Relaxed structures: SrHfO3/LaLuO3 on LaLuO3(001)

Each layer is strained to the substrate's lattice, and an alloy is one ordered cell. In a superlattice, the layers' middles were held while the interfaces relaxed.

Bulk SrHfO3, strained in its (001) plane, started from a⁻a⁻c⁻ tilts (SrHfO3), relaxed in r2SCAN:
{"group": "C2/c", "cell": {"a": 9.995, "b": 5.915, "c": 5.915, "beta": 126.28}, "sites": [["Hf", "4d", 0.25, 0.25, 0.5], ["O", "4e", 0, 0.1734, 0.25], ["O", "8f", 0.2102, 0.4999, 0.7103], ["Sr", "4e", 0, 0.2574, 0.75]]}
